Relaxed structures from a DFT study of an adlayer of atomic Al on Ir(111)

They can include metastable forms and reference structures, such as a clean host or a free molecule. Learned potentials proposed many of the starting structures, and made any amorphous part.

A slab (AlIr96), relaxed in rev-vdW-DF2 with the first 64 atoms held:
97
Lattice="10.9144 0 0 -5.4572 9.4522 0 0 0 27.5" pbc="T T F"
Ir 1.364 0.788 6
Ir 4.093 0.788 6
Ir 6.822 0.788 6
Ir 9.55 0.788 6
Ir 0 3.151 6
Ir 2.729 3.151 6
Ir 5.457 3.151 6
Ir 8.186 3.151 6
Ir -1.364 5.514 6
Ir 1.364 5.514 6
Ir 4.093 5.514 6
Ir 6.822 5.514 6
Ir -2.729 7.877 6
Ir 0 7.877 6
Ir 2.729 7.877 6
Ir 5.457 7.877 6
Ir 0 0 8.228
Ir 2.729 0 8.228
Ir 5.457 0 8.228
Ir 8.186 0 8.228
Ir -1.364 2.363 8.228
Ir 1.364 2.363 8.228
Ir 4.093 2.363 8.228
Ir 6.822 2.363 8.228
Ir -2.729 4.726 8.228
Ir 0 4.726 8.228
Ir 2.729 4.726 8.228
Ir 5.457 4.726 8.228
Ir -4.093 7.089 8.228
Ir -1.364 7.089 8.228
Ir 1.364 7.089 8.228
Ir 4.093 7.089 8.228
Ir 0 1.575 10.456
Ir 2.729 1.575 10.456
Ir 5.457 1.575 10.456
Ir 8.186 1.575 10.456
Ir -1.364 3.938 10.456
Ir 1.364 3.938 10.456
Ir 4.093 3.938 10.456
Ir 6.822 3.938 10.456
Ir -2.729 6.301 10.456
Ir 0 6.301 10.456
Ir 2.729 6.301 10.456
Ir 5.457 6.301 10.456
Ir -4.093 8.665 10.456
Ir -1.364 8.665 10.456
Ir 1.364 8.665 10.456
Ir 4.093 8.665 10.456
Ir 1.364 0.788 12.684
Ir 4.093 0.788 12.684
Ir 6.822 0.788 12.684
Ir 9.55 0.788 12.684
Ir 0 3.151 12.684
Ir 2.729 3.151 12.684
Ir 5.457 3.151 12.684
Ir 8.186 3.151 12.684
Ir -1.364 5.514 12.684
Ir 1.364 5.514 12.684
Ir 4.093 5.514 12.684
Ir 6.822 5.514 12.684
Ir -2.729 7.877 12.684
Ir 0 7.877 12.684
Ir 2.729 7.877 12.684
Ir 5.457 7.877 12.684
Ir 5.462 0.004 14.902
Ir -1.361 2.361 14.898
Ir 1.371 2.362 14.896
Ir 4.11 2.37 14.906
Ir 6.82 2.369 14.902
Ir 0.005 4.721 14.904
Ir 2.743 4.727 14.904
Ir 5.462 4.723 14.926
Ir 8.18 4.725 14.902
Ir -1.366 7.083 14.902
Ir 1.37 7.086 14.906
Ir 4.099 7.076 14.904
Ir 6.824 7.071 14.906
Ir -5.453 9.447 14.896
Ir -2.726 9.451 14.903
Ir 2.735 9.451 14.904
Ir 5.47 1.548 17.082
Ir 0.015 1.566 17.078
Ir 2.734 1.56 17.084
Ir 8.204 1.558 17.084
Ir -1.34 3.931 17.084
Ir 1.367 3.927 17.082
Ir 4.032 3.895 17.132
Ir 6.912 3.886 17.133
Ir -2.699 6.304 17.082
Ir 0.009 6.294 17.082
Ir 2.72 6.306 17.081
Ir 5.464 6.376 17.132
Ir -4.077 8.668 17.084
Ir -1.353 8.658 17.081
Ir 1.375 8.661 17.082
Ir 4.104 8.668 17.082
Al 5.481 4.712 18.946

A slab (AlIr96), relaxed in rev-vdW-DF2 with the first 64 atoms held:
97
Lattice="10.9144 0 0 -5.4572 9.4522 0 0 0 27.5" pbc="T T F"
Ir 1.364 0.788 6
Ir 4.093 0.788 6
Ir 6.822 0.788 6
Ir 9.55 0.788 6
Ir 0 3.151 6
Ir 2.729 3.151 6
Ir 5.457 3.151 6
Ir 8.186 3.151 6
Ir -1.364 5.514 6
Ir 1.364 5.514 6
Ir 4.093 5.514 6
Ir 6.822 5.514 6
Ir -2.729 7.877 6
Ir 0 7.877 6
Ir 2.729 7.877 6
Ir 5.457 7.877 6
Ir 0 0 8.228
Ir 2.729 0 8.228
Ir 5.457 0 8.228
Ir 8.186 0 8.228
Ir -1.364 2.363 8.228
Ir 1.364 2.363 8.228
Ir 4.093 2.363 8.228
Ir 6.822 2.363 8.228
Ir -2.729 4.726 8.228
Ir 0 4.726 8.228
Ir 2.729 4.726 8.228
Ir 5.457 4.726 8.228
Ir -4.093 7.089 8.228
Ir -1.364 7.089 8.228
Ir 1.364 7.089 8.228
Ir 4.093 7.089 8.228
Ir 0 1.575 10.456
Ir 2.729 1.575 10.456
Ir 5.457 1.575 10.456
Ir 8.186 1.575 10.456
Ir -1.364 3.938 10.456
Ir 1.364 3.938 10.456
Ir 4.093 3.938 10.456
Ir 6.822 3.938 10.456
Ir -2.729 6.301 10.456
Ir 0 6.301 10.456
Ir 2.729 6.301 10.456
Ir 5.457 6.301 10.456
Ir -4.093 8.665 10.456
Ir -1.364 8.665 10.456
Ir 1.364 8.665 10.456
Ir 4.093 8.665 10.456
Ir 1.364 0.788 12.684
Ir 4.093 0.788 12.684
Ir 6.822 0.788 12.684
Ir 9.55 0.788 12.684
Ir 0 3.151 12.684
Ir 2.729 3.151 12.684
Ir 5.457 3.151 12.684
Ir 8.186 3.151 12.684
Ir -1.364 5.514 12.684
Ir 1.364 5.514 12.684
Ir 4.093 5.514 12.684
Ir 6.822 5.514 12.684
Ir -2.729 7.877 12.684
Ir 0 7.877 12.684
Ir 2.729 7.877 12.684
Ir 5.457 7.877 12.684
Ir 2.744 0.004 14.918
Ir 5.453 0.002 14.916
Ir 4.098 2.348 14.918
Ir -1.361 2.36 14.904
Ir 1.366 2.362 14.891
Ir 6.826 2.358 14.887
Ir -2.725 4.724 14.902
Ir 0.004 4.725 14.904
Ir 2.736 4.716 14.903
Ir 5.459 4.715 14.903
Ir -4.083 7.093 14.903
Ir -1.358 7.088 14.887
Ir 1.365 7.092 14.904
Ir 4.098 7.087 14.897
Ir -5.445 9.451 14.903
Ir 2.727 9.45 14.904
Ir 0.007 1.569 17.079
Ir 2.7 1.592 17.144
Ir 5.508 1.589 17.14
Ir 8.203 1.57 17.08
Ir -1.356 3.934 17.082
Ir 1.373 3.936 17.079
Ir 6.837 3.933 17.078
Ir 4.105 3.957 17.087
Ir -2.716 6.29 17.079
Ir 0.013 6.289 17.08
Ir 2.742 6.293 17.08
Ir 5.471 6.293 17.082
Ir -4.103 8.645 17.087
Ir -1.35 8.614 17.14
Ir 1.398 8.645 17.09
Ir 4.107 8.657 17.08
Al 4.102 0.782 19.014

A slab (Al4Ir96), relaxed in rev-vdW-DF2 with the first 64 atoms held:
100
Lattice="10.9144 0 0 -5.4572 9.4522 0 0 0 27.5" pbc="T T F"
Ir 1.364 0.788 6
Ir 4.093 0.788 6
Ir 6.822 0.788 6
Ir 9.55 0.788 6
Ir 0 3.151 6
Ir 2.729 3.151 6
Ir 5.457 3.151 6
Ir 8.186 3.151 6
Ir -1.364 5.514 6
Ir 1.364 5.514 6
Ir 4.093 5.514 6
Ir 6.822 5.514 6
Ir -2.729 7.877 6
Ir 0 7.877 6
Ir 2.729 7.877 6
Ir 5.457 7.877 6
Ir 0 0 8.228
Ir 2.729 0 8.228
Ir 5.457 0 8.228
Ir 8.186 0 8.228
Ir -1.364 2.363 8.228
Ir 1.364 2.363 8.228
Ir 4.093 2.363 8.228
Ir 6.822 2.363 8.228
Ir -2.729 4.726 8.228
Ir 0 4.726 8.228
Ir 2.729 4.726 8.228
Ir 5.457 4.726 8.228
Ir -4.093 7.089 8.228
Ir -1.364 7.089 8.228
Ir 1.364 7.089 8.228
Ir 4.093 7.089 8.228
Ir 0 1.575 10.456
Ir 2.729 1.575 10.456
Ir 5.457 1.575 10.456
Ir 8.186 1.575 10.456
Ir -1.364 3.938 10.456
Ir 1.364 3.938 10.456
Ir 4.093 3.938 10.456
Ir 6.822 3.938 10.456
Ir -2.729 6.301 10.456
Ir 0 6.301 10.456
Ir 2.729 6.301 10.456
Ir 5.457 6.301 10.456
Ir -4.093 8.665 10.456
Ir -1.364 8.665 10.456
Ir 1.364 8.665 10.456
Ir 4.093 8.665 10.456
Ir 1.364 0.788 12.684
Ir 4.093 0.788 12.684
Ir 6.822 0.788 12.684
Ir 9.55 0.788 12.684
Ir 0 3.151 12.684
Ir 2.729 3.151 12.684
Ir 5.457 3.151 12.684
Ir 8.186 3.151 12.684
Ir -1.364 5.514 12.684
Ir 1.364 5.514 12.684
Ir 4.093 5.514 12.684
Ir 6.822 5.514 12.684
Ir -2.729 7.877 12.684
Ir 0 7.877 12.684
Ir 2.729 7.877 12.684
Ir 5.457 7.877 12.684
Ir 2.723 0.003 14.892
Ir -1.356 2.358 14.888
Ir 1.377 2.356 14.924
Ir 4.087 2.366 14.891
Ir 6.823 2.362 14.902
Ir -2.727 4.725 14.902
Ir 0.009 4.721 14.888
Ir 2.742 4.719 14.924
Ir 5.451 4.729 14.892
Ir -1.363 7.088 14.902
Ir 1.373 7.084 14.888
Ir 4.106 7.082 14.924
Ir 6.816 7.092 14.891
Ir -5.444 9.445 14.924
Ir 2.737 9.447 14.888
Ir 0.002 9.451 14.902
Ir 2.801 1.533 17.128
Ir 5.479 1.563 17.079
Ir 8.178 1.579 17.069
Ir -1.372 3.942 17.069
Ir 4.165 3.897 17.128
Ir 6.844 3.926 17.079
Ir -2.707 6.289 17.079
Ir -0.007 6.306 17.069
Ir 5.53 6.259 17.128
Ir -4.02 8.623 17.128
Ir -1.342 8.652 17.079
Ir 1.357 8.669 17.069
Ir -0.034 1.595 17.163
Ir 1.331 3.958 17.163
Ir 2.695 6.321 17.163
Ir 4.059 8.684 17.163
Al 1.45 2.314 19.092
Al 2.814 4.677 19.092
Al 4.178 7.04 19.092
Al -5.372 9.403 19.092

A slab (Al4Ir96), relaxed in rev-vdW-DF2 with the first 64 atoms held:
100
Lattice="10.9144 0 0 -5.4572 9.4522 0 0 0 27.5" pbc="T T F"
Ir 1.364 0.788 6
Ir 4.093 0.788 6
Ir 6.822 0.788 6
Ir 9.55 0.788 6
Ir 0 3.151 6
Ir 2.729 3.151 6
Ir 5.457 3.151 6
Ir 8.186 3.151 6
Ir -1.364 5.514 6
Ir 1.364 5.514 6
Ir 4.093 5.514 6
Ir 6.822 5.514 6
Ir -2.729 7.877 6
Ir 0 7.877 6
Ir 2.729 7.877 6
Ir 5.457 7.877 6
Ir 0 0 8.228
Ir 2.729 0 8.228
Ir 5.457 0 8.228
Ir 8.186 0 8.228
Ir -1.364 2.363 8.228
Ir 1.364 2.363 8.228
Ir 4.093 2.363 8.228
Ir 6.822 2.363 8.228
Ir -2.729 4.726 8.228
Ir 0 4.726 8.228
Ir 2.729 4.726 8.228
Ir 5.457 4.726 8.228
Ir -4.093 7.089 8.228
Ir -1.364 7.089 8.228
Ir 1.364 7.089 8.228
Ir 4.093 7.089 8.228
Ir 0 1.575 10.456
Ir 2.729 1.575 10.456
Ir 5.457 1.575 10.456
Ir 8.186 1.575 10.456
Ir -1.364 3.938 10.456
Ir 1.364 3.938 10.456
Ir 4.093 3.938 10.456
Ir 6.822 3.938 10.456
Ir -2.729 6.301 10.456
Ir 0 6.301 10.456
Ir 2.729 6.301 10.456
Ir 5.457 6.301 10.456
Ir -4.093 8.665 10.456
Ir -1.364 8.665 10.456
Ir 1.364 8.665 10.456
Ir 4.093 8.665 10.456
Ir 1.364 0.788 12.684
Ir 4.093 0.788 12.684
Ir 6.822 0.788 12.684
Ir 9.55 0.788 12.684
Ir 0 3.151 12.684
Ir 2.729 3.151 12.684
Ir 5.457 3.151 12.684
Ir 8.186 3.151 12.684
Ir -1.364 5.514 12.684
Ir 1.364 5.514 12.684
Ir 4.093 5.514 12.684
Ir 6.822 5.514 12.684
Ir -2.729 7.877 12.684
Ir 0 7.877 12.684
Ir 2.729 7.877 12.684
Ir 5.457 7.877 12.684
Ir 0.008 0.004 14.89
Ir -1.342 2.367 14.901
Ir 1.367 2.359 14.905
Ir 4.093 2.352 14.9
Ir 6.824 2.364 14.902
Ir -2.715 4.729 14.891
Ir 0.005 4.724 14.921
Ir 2.727 4.724 14.893
Ir 5.468 4.728 14.908
Ir -4.084 7.094 14.914
Ir -1.368 7.085 14.916
Ir 1.369 7.077 14.895
Ir 4.105 7.084 14.904
Ir -2.722 9.443 14.927
Ir 0.003 9.447 14.883
Ir 2.734 9.446 14.908
Ir -0.011 1.567 17.077
Ir 5.485 1.576 17.073
Ir 8.191 1.564 17.08
Ir -1.416 3.888 17.133
Ir 1.436 3.911 17.147
Ir 4.105 3.931 17.078
Ir 6.825 3.907 17.079
Ir -2.724 6.248 17.126
Ir 2.748 6.298 17.075
Ir -4.137 8.688 17.139
Ir 1.396 8.671 17.076
Ir 4.08 8.668 17.077
Ir 2.748 1.616 17.165
Ir 0.05 6.323 17.152
Ir 5.414 6.265 17.159
Ir -1.296 8.677 17.15
Al 0.027 4.62 19.031
Al 2.744 0.053 19.06
Al 6.769 7.044 19.052
Al -1.343 7.058 19.112

A slab (Al4Ir96), relaxed in rev-vdW-DF2 with the first 64 atoms held:
100
Lattice="10.9144 0 0 -5.4572 9.4522 0 0 0 27.5" pbc="T T F"
Ir 1.364 0.788 6
Ir 4.093 0.788 6
Ir 6.822 0.788 6
Ir 9.55 0.788 6
Ir 0 3.151 6
Ir 2.729 3.151 6
Ir 5.457 3.151 6
Ir 8.186 3.151 6
Ir -1.364 5.514 6
Ir 1.364 5.514 6
Ir 4.093 5.514 6
Ir 6.822 5.514 6
Ir -2.729 7.877 6
Ir 0 7.877 6
Ir 2.729 7.877 6
Ir 5.457 7.877 6
Ir 0 0 8.228
Ir 2.729 0 8.228
Ir 5.457 0 8.228
Ir 8.186 0 8.228
Ir -1.364 2.363 8.228
Ir 1.364 2.363 8.228
Ir 4.093 2.363 8.228
Ir 6.822 2.363 8.228
Ir -2.729 4.726 8.228
Ir 0 4.726 8.228
Ir 2.729 4.726 8.228
Ir 5.457 4.726 8.228
Ir -4.093 7.089 8.228
Ir -1.364 7.089 8.228
Ir 1.364 7.089 8.228
Ir 4.093 7.089 8.228
Ir 0 1.575 10.456
Ir 2.729 1.575 10.456
Ir 5.457 1.575 10.456
Ir 8.186 1.575 10.456
Ir -1.364 3.938 10.456
Ir 1.364 3.938 10.456
Ir 4.093 3.938 10.456
Ir 6.822 3.938 10.456
Ir -2.729 6.301 10.456
Ir 0 6.301 10.456
Ir 2.729 6.301 10.456
Ir 5.457 6.301 10.456
Ir -4.093 8.665 10.456
Ir -1.364 8.665 10.456
Ir 1.364 8.665 10.456
Ir 4.093 8.665 10.456
Ir 1.364 0.788 12.684
Ir 4.093 0.788 12.684
Ir 6.822 0.788 12.684
Ir 9.55 0.788 12.684
Ir 0 3.151 12.684
Ir 2.729 3.151 12.684
Ir 5.457 3.151 12.684
Ir 8.186 3.151 12.684
Ir -1.364 5.514 12.684
Ir 1.364 5.514 12.684
Ir 4.093 5.514 12.684
Ir 6.822 5.514 12.684
Ir -2.729 7.877 12.684
Ir 0 7.877 12.684
Ir 2.729 7.877 12.684
Ir 5.457 7.877 12.684
Ir 5.467 0.004 14.903
Ir 8.191 0.005 14.905
Ir 1.369 2.358 14.894
Ir 4.109 2.369 14.907
Ir 6.829 2.358 14.905
Ir 9.545 2.368 14.908
Ir -2.723 4.72 14.909
Ir -0.003 4.721 14.901
Ir 2.739 4.723 14.902
Ir 5.465 4.724 14.91
Ir -1.359 7.086 14.889
Ir 1.371 7.084 14.913
Ir 4.099 7.088 14.892
Ir 6.827 7.076 14.914
Ir -5.451 9.442 14.902
Ir -2.722 9.439 14.901
Ir 5.412 1.532 17.138
Ir 8.251 1.528 17.138
Ir 0.026 1.568 17.08
Ir 2.728 1.568 17.076
Ir 1.374 3.924 17.078
Ir 6.834 3.921 17.114
Ir -2.665 6.316 17.137
Ir 0.028 6.307 17.08
Ir 2.719 6.304 17.079
Ir 5.417 6.321 17.138
Ir 1.373 8.64 17.084
Ir -1.342 8.662 17.077
Ir 4.092 8.662 17.079
Ir -1.293 3.908 17.156
Ir 4.046 3.915 17.154
Ir -4.081 8.712 17.163
Al 6.835 2.172 19.053
Al -2.608 4.72 19.083
Al 5.367 4.716 19.082
Al -4.074 7.144 19.06

A slab (Al4Ir96), relaxed in rev-vdW-DF2 with the first 64 atoms held:
100
Lattice="10.9144 0 0 -5.4572 9.4522 0 0 0 27.5" pbc="T T F"
Ir 1.364 0.788 6
Ir 4.093 0.788 6
Ir 6.822 0.788 6
Ir 9.55 0.788 6
Ir 0 3.151 6
Ir 2.729 3.151 6
Ir 5.457 3.151 6
Ir 8.186 3.151 6
Ir -1.364 5.514 6
Ir 1.364 5.514 6
Ir 4.093 5.514 6
Ir 6.822 5.514 6
Ir -2.729 7.877 6
Ir 0 7.877 6
Ir 2.729 7.877 6
Ir 5.457 7.877 6
Ir 0 0 8.228
Ir 2.729 0 8.228
Ir 5.457 0 8.228
Ir 8.186 0 8.228
Ir -1.364 2.363 8.228
Ir 1.364 2.363 8.228
Ir 4.093 2.363 8.228
Ir 6.822 2.363 8.228
Ir -2.729 4.726 8.228
Ir 0 4.726 8.228
Ir 2.729 4.726 8.228
Ir 5.457 4.726 8.228
Ir -4.093 7.089 8.228
Ir -1.364 7.089 8.228
Ir 1.364 7.089 8.228
Ir 4.093 7.089 8.228
Ir 0 1.575 10.456
Ir 2.729 1.575 10.456
Ir 5.457 1.575 10.456
Ir 8.186 1.575 10.456
Ir -1.364 3.938 10.456
Ir 1.364 3.938 10.456
Ir 4.093 3.938 10.456
Ir 6.822 3.938 10.456
Ir -2.729 6.301 10.456
Ir 0 6.301 10.456
Ir 2.729 6.301 10.456
Ir 5.457 6.301 10.456
Ir -4.093 8.665 10.456
Ir -1.364 8.665 10.456
Ir 1.364 8.665 10.456
Ir 4.093 8.665 10.456
Ir 1.364 0.788 12.684
Ir 4.093 0.788 12.684
Ir 6.822 0.788 12.684
Ir 9.55 0.788 12.684
Ir 0 3.151 12.684
Ir 2.729 3.151 12.684
Ir 5.457 3.151 12.684
Ir 8.186 3.151 12.684
Ir -1.364 5.514 12.684
Ir 1.364 5.514 12.684
Ir 4.093 5.514 12.684
Ir 6.822 5.514 12.684
Ir -2.729 7.877 12.684
Ir 0 7.877 12.684
Ir 2.729 7.877 12.684
Ir 5.457 7.877 12.684
Ir 0.011 0.001 14.903
Ir 5.463 0.002 14.92
Ir 4.097 2.345 14.893
Ir 1.362 2.352 14.892
Ir 6.839 2.357 14.914
Ir 9.546 2.367 14.906
Ir -2.725 4.72 14.923
Ir 0.001 4.73 14.896
Ir 2.732 4.721 14.902
Ir 5.461 4.725 14.888
Ir -4.072 7.083 14.905
Ir -1.362 7.078 14.901
Ir 1.359 7.088 14.896
Ir 4.1 7.092 14.897
Ir -2.718 9.449 14.913
Ir 2.722 9.45 14.899
Ir 8.254 1.532 17.124
Ir 0.009 1.57 17.082
Ir 2.727 1.64 17.126
Ir 5.438 1.601 17.136
Ir -1.282 3.905 17.13
Ir 1.382 3.937 17.076
Ir 4.085 3.947 17.073
Ir 6.782 3.95 17.142
Ir -2.724 6.331 17.148
Ir 0.029 6.28 17.076
Ir 2.745 6.291 17.076
Ir 5.445 6.301 17.072
Ir -4.138 8.629 17.136
Ir -1.329 8.617 17.142
Ir 1.429 8.617 17.149
Ir 4.11 8.648 17.08
Al 2.685 0.007 19.011
Al -2.649 4.729 19.032
Al 6.901 2.322 19.082
Al 0.076 9.396 19.087

A slab (Al6Ir96), relaxed in rev-vdW-DF2 with the first 64 atoms held:
102
Lattice="10.9144 0 0 -5.4572 9.4522 0 0 0 27.5" pbc="T T F"
Ir 1.364 0.788 6
Ir 4.093 0.788 6
Ir 6.822 0.788 6
Ir 9.55 0.788 6
Ir 0 3.151 6
Ir 2.729 3.151 6
Ir 5.457 3.151 6
Ir 8.186 3.151 6
Ir -1.364 5.514 6
Ir 1.364 5.514 6
Ir 4.093 5.514 6
Ir 6.822 5.514 6
Ir -2.729 7.877 6
Ir 0 7.877 6
Ir 2.729 7.877 6
Ir 5.457 7.877 6
Ir 0 0 8.228
Ir 2.729 0 8.228
Ir 5.457 0 8.228
Ir 8.186 0 8.228
Ir -1.364 2.363 8.228
Ir 1.364 2.363 8.228
Ir 4.093 2.363 8.228
Ir 6.822 2.363 8.228
Ir -2.729 4.726 8.228
Ir 0 4.726 8.228
Ir 2.729 4.726 8.228
Ir 5.457 4.726 8.228
Ir -4.093 7.089 8.228
Ir -1.364 7.089 8.228
Ir 1.364 7.089 8.228
Ir 4.093 7.089 8.228
Ir 0 1.575 10.456
Ir 2.729 1.575 10.456
Ir 5.457 1.575 10.456
Ir 8.186 1.575 10.456
Ir -1.364 3.938 10.456
Ir 1.364 3.938 10.456
Ir 4.093 3.938 10.456
Ir 6.822 3.938 10.456
Ir -2.729 6.301 10.456
Ir 0 6.301 10.456
Ir 2.729 6.301 10.456
Ir 5.457 6.301 10.456
Ir -4.093 8.665 10.456
Ir -1.364 8.665 10.456
Ir 1.364 8.665 10.456
Ir 4.093 8.665 10.456
Ir 1.364 0.788 12.684
Ir 4.093 0.788 12.684
Ir 6.822 0.788 12.684
Ir 9.55 0.788 12.684
Ir 0 3.151 12.684
Ir 2.729 3.151 12.684
Ir 5.457 3.151 12.684
Ir 8.186 3.151 12.684
Ir -1.364 5.514 12.684
Ir 1.364 5.514 12.684
Ir 4.093 5.514 12.684
Ir 6.822 5.514 12.684
Ir -2.729 7.877 12.684
Ir 0 7.877 12.684
Ir 2.729 7.877 12.684
Ir 5.457 7.877 12.684
Ir 8.2 0 14.908
Ir -1.353 2.363 14.906
Ir 1.363 2.361 14.913
Ir 4.096 2.358 14.897
Ir 6.833 2.365 14.906
Ir -2.723 4.724 14.881
Ir 0.002 4.714 14.917
Ir 2.731 4.72 14.884
Ir 5.471 4.726 14.908
Ir -4.082 7.089 14.906
Ir -1.366 7.087 14.913
Ir 1.367 7.084 14.897
Ir 4.104 7.09 14.906
Ir -2.727 9.441 14.917
Ir 0.002 9.446 14.884
Ir -5.452 9.45 14.881
Ir 0.006 1.532 17.129
Ir 5.481 1.574 17.072
Ir -1.394 3.947 17.134
Ir 4.116 3.939 17.071
Ir 6.814 3.926 17.077
Ir -2.723 6.258 17.129
Ir 2.752 6.3 17.072
Ir -4.123 8.673 17.134
Ir 1.387 8.665 17.071
Ir 4.086 8.652 17.077
Ir 8.145 1.544 17.155
Ir 2.782 1.587 17.173
Ir 1.426 3.954 17.169
Ir 0.053 6.313 17.173
Ir 5.416 6.27 17.155
Ir -1.303 8.68 17.169
Al 2.754 -0.001 19.137
Al 1.387 2.35 19.136
Al 9.488 2.31 19.057
Al 0.026 4.725 19.137
Al 6.759 7.036 19.057
Al -1.342 7.076 19.136

A slab (Al6Ir96), relaxed in rev-vdW-DF2 with the first 64 atoms held:
102
Lattice="10.9144 0 0 -5.4572 9.4522 0 0 0 27.5" pbc="T T F"
Ir 1.364 0.788 6
Ir 4.093 0.788 6
Ir 6.822 0.788 6
Ir 9.55 0.788 6
Ir 0 3.151 6
Ir 2.729 3.151 6
Ir 5.457 3.151 6
Ir 8.186 3.151 6
Ir -1.364 5.514 6
Ir 1.364 5.514 6
Ir 4.093 5.514 6
Ir 6.822 5.514 6
Ir -2.729 7.877 6
Ir 0 7.877 6
Ir 2.729 7.877 6
Ir 5.457 7.877 6
Ir 0 0 8.228
Ir 2.729 0 8.228
Ir 5.457 0 8.228
Ir 8.186 0 8.228
Ir -1.364 2.363 8.228
Ir 1.364 2.363 8.228
Ir 4.093 2.363 8.228
Ir 6.822 2.363 8.228
Ir -2.729 4.726 8.228
Ir 0 4.726 8.228
Ir 2.729 4.726 8.228
Ir 5.457 4.726 8.228
Ir -4.093 7.089 8.228
Ir -1.364 7.089 8.228
Ir 1.364 7.089 8.228
Ir 4.093 7.089 8.228
Ir 0 1.575 10.456
Ir 2.729 1.575 10.456
Ir 5.457 1.575 10.456
Ir 8.186 1.575 10.456
Ir -1.364 3.938 10.456
Ir 1.364 3.938 10.456
Ir 4.093 3.938 10.456
Ir 6.822 3.938 10.456
Ir -2.729 6.301 10.456
Ir 0 6.301 10.456
Ir 2.729 6.301 10.456
Ir 5.457 6.301 10.456
Ir -4.093 8.665 10.456
Ir -1.364 8.665 10.456
Ir 1.364 8.665 10.456
Ir 4.093 8.665 10.456
Ir 1.364 0.788 12.684
Ir 4.093 0.788 12.684
Ir 6.822 0.788 12.684
Ir 9.55 0.788 12.684
Ir 0 3.151 12.684
Ir 2.729 3.151 12.684
Ir 5.457 3.151 12.684
Ir 8.186 3.151 12.684
Ir -1.364 5.514 12.684
Ir 1.364 5.514 12.684
Ir 4.093 5.514 12.684
Ir 6.822 5.514 12.684
Ir -2.729 7.877 12.684
Ir 0 7.877 12.684
Ir 2.729 7.877 12.684
Ir 5.457 7.877 12.684
Ir 0.006 0 14.902
Ir 8.203 0.005 14.909
Ir -1.356 2.36 14.902
Ir 1.37 2.358 14.908
Ir 4.095 2.354 14.89
Ir 6.832 2.362 14.9
Ir -2.715 4.727 14.888
Ir 0 4.716 14.914
Ir 2.729 4.723 14.889
Ir 5.463 4.724 14.906
Ir -4.081 7.094 14.889
Ir -1.366 7.083 14.913
Ir 1.366 7.086 14.89
Ir 4.103 7.091 14.902
Ir -2.731 9.448 14.912
Ir 0.004 9.443 14.893
Ir 0.004 1.566 17.128
Ir 5.479 1.574 17.071
Ir 8.138 1.556 17.147
Ir -1.399 3.95 17.136
Ir 4.121 3.943 17.074
Ir 6.807 3.942 17.079
Ir -2.775 6.267 17.134
Ir 2.753 6.302 17.07
Ir 5.464 6.274 17.078
Ir -4.09 8.617 17.136
Ir 4.056 8.624 17.147
Ir 1.379 8.659 17.073
Ir 2.788 1.59 17.161
Ir 1.424 3.956 17.164
Ir 0.056 6.31 17.171
Ir -1.315 8.679 17.169
Al 1.444 2.388 19.143
Al 9.416 2.358 19.096
Al 0.009 4.723 19.14
Al -1.4 7.047 19.11
Al 5.402 9.312 19.098
Al -2.71 9.43 19.141

A slab (Al6Ir96), relaxed in rev-vdW-DF2 with the first 64 atoms held:
102
Lattice="10.9144 0 0 -5.4572 9.4522 0 0 0 27.5" pbc="T T F"
Ir 1.364 0.788 6
Ir 4.093 0.788 6
Ir 6.822 0.788 6
Ir 9.55 0.788 6
Ir 0 3.151 6
Ir 2.729 3.151 6
Ir 5.457 3.151 6
Ir 8.186 3.151 6
Ir -1.364 5.514 6
Ir 1.364 5.514 6
Ir 4.093 5.514 6
Ir 6.822 5.514 6
Ir -2.729 7.877 6
Ir 0 7.877 6
Ir 2.729 7.877 6
Ir 5.457 7.877 6
Ir 0 0 8.228
Ir 2.729 0 8.228
Ir 5.457 0 8.228
Ir 8.186 0 8.228
Ir -1.364 2.363 8.228
Ir 1.364 2.363 8.228
Ir 4.093 2.363 8.228
Ir 6.822 2.363 8.228
Ir -2.729 4.726 8.228
Ir 0 4.726 8.228
Ir 2.729 4.726 8.228
Ir 5.457 4.726 8.228
Ir -4.093 7.089 8.228
Ir -1.364 7.089 8.228
Ir 1.364 7.089 8.228
Ir 4.093 7.089 8.228
Ir 0 1.575 10.456
Ir 2.729 1.575 10.456
Ir 5.457 1.575 10.456
Ir 8.186 1.575 10.456
Ir -1.364 3.938 10.456
Ir 1.364 3.938 10.456
Ir 4.093 3.938 10.456
Ir 6.822 3.938 10.456
Ir -2.729 6.301 10.456
Ir 0 6.301 10.456
Ir 2.729 6.301 10.456
Ir 5.457 6.301 10.456
Ir -4.093 8.665 10.456
Ir -1.364 8.665 10.456
Ir 1.364 8.665 10.456
Ir 4.093 8.665 10.456
Ir 1.364 0.788 12.684
Ir 4.093 0.788 12.684
Ir 6.822 0.788 12.684
Ir 9.55 0.788 12.684
Ir 0 3.151 12.684
Ir 2.729 3.151 12.684
Ir 5.457 3.151 12.684
Ir 8.186 3.151 12.684
Ir -1.364 5.514 12.684
Ir 1.364 5.514 12.684
Ir 4.093 5.514 12.684
Ir 6.822 5.514 12.684
Ir -2.729 7.877 12.684
Ir 0 7.877 12.684
Ir 2.729 7.877 12.684
Ir 5.457 7.877 12.684
Ir 0.005 0 14.922
Ir 2.73 0.004 14.889
Ir 8.196 0.004 14.885
Ir -1.357 2.363 14.904
Ir 1.37 2.36 14.906
Ir 4.091 2.36 14.889
Ir 6.835 2.364 14.889
Ir -2.721 4.722 14.924
Ir 0.004 4.72 14.904
Ir 2.732 4.721 14.923
Ir 5.464 4.727 14.907
Ir -1.358 7.077 14.889
Ir 1.366 7.078 14.885
Ir 4.103 7.083 14.911
Ir 6.824 7.083 14.906
Ir 0.005 9.449 14.905
Ir 5.467 1.546 17.073
Ir 2.755 1.56 17.068
Ir 8.18 1.562 17.07
Ir 4.112 3.876 17.148
Ir 6.83 3.879 17.145
Ir -2.672 6.324 17.146
Ir 0.009 6.314 17.071
Ir 2.691 6.332 17.148
Ir 5.465 6.297 17.133
Ir -4.03 8.679 17.148
Ir -1.334 8.67 17.072
Ir 1.353 8.671 17.07
Ir 4.048 8.682 17.148
Ir 0.011 1.606 17.166
Ir -1.315 3.91 17.171
Ir 1.343 3.913 17.166
Al 0.012 0.059 19.079
Al 5.474 4.613 19.133
Al -2.657 4.685 19.083
Al 2.683 4.686 19.079
Al -3.987 7.131 19.132
Al 4.011 7.136 19.134
